Relaxed surfaces of Hf2BaPbO6 (R3)

Miller indices refer to the conventional cell with roughly a = 5.9 Å, c = 14.4 Å. A slab's termination, or an adsorbate's site, needn't be the most stable one. Unless it was free, the lattice is the bulk crystal's, which may come from another functional.

A (01-12) slab (3 Ba, 6 Hf, 18 O and 3 Pb atoms), relaxed in r2SCAN with the first 10 atoms held:
30
Lattice="5.8798 0 0 0 5.9047 0 0 0 26.2846" pbc="T T F"
O 0.118 0.07 12.067
O 2.85 2.922 12.066
Ba 0 3.122 12.122
Pb 2.94 0.438 12.31
O 4.394 1.563 14
O 1.576 1.473 14.128
O 4.362 4.581 14.051
Hf 0 0.131 14.169
Hf 2.94 3.133 14.204
O 1.4 4.463 14.218
Ba 2.902 0.253 7.979
O 3.294 3.09 7.958
Pb 5.557 3.449 8.035
O 5.569 5.745 7.968
O 1.297 1.733 9.83
Hf 2.894 3.108 9.946
O 1.649 4.709 9.911
Hf 5.855 0.159 9.97
O 4.166 1.322 10.149
O 4.675 4.233 10.082
Ba 2.937 0.148 16.197
O 5.816 0.149 16.305
O 3.016 3.031 16.31
Pb 0.074 3.171 16.703
Hf 5.874 0.167 18.23
Hf 2.984 3.076 18.239
O 1.469 4.545 18.24
O 1.448 1.647 18.295
O 4.467 4.518 18.328
O 4.412 1.6 18.404

A (01-12) slab (3 Ba, 6 Hf, 18 O and 3 Pb atoms), relaxed in r2SCAN with the first 10 atoms held:
30
Lattice="5.8798 0 0 0 5.9047 0 0 0 26.6093" pbc="T T F"
O 1.422 1.603 12.118
O 1.454 4.491 12.066
Hf 2.94 3.058 12.235
O 4.516 4.401 12.194
Hf 0 0.156 12.27
O 4.34 1.486 12.285
O 0.118 0.07 14.3
O 2.85 2.922 14.299
Ba 0 3.122 14.355
Pb 2.94 0.438 14.543
O 4.402 1.567 8.016
O 1.459 1.595 8.135
O 4.445 4.5 8.135
Hf 5.866 0.153 8.211
Hf 2.973 3.035 8.205
O 1.456 4.509 8.219
Pb 0.055 3.197 9.805
O 5.8 0.125 10.142
O 3.021 2.977 10.137
Ba 2.933 0.095 10.166
O 4.261 1.43 16.335
O 4.641 4.338 16.343
Hf 0.015 0.175 16.398
Hf 2.916 3.166 16.427
O 1.656 4.736 16.499
O 1.417 1.689 16.552
Pb 5.533 3.508 18.406
O 5.606 5.772 18.442
Ba 2.934 0.312 18.466
O 3.287 3.168 18.453
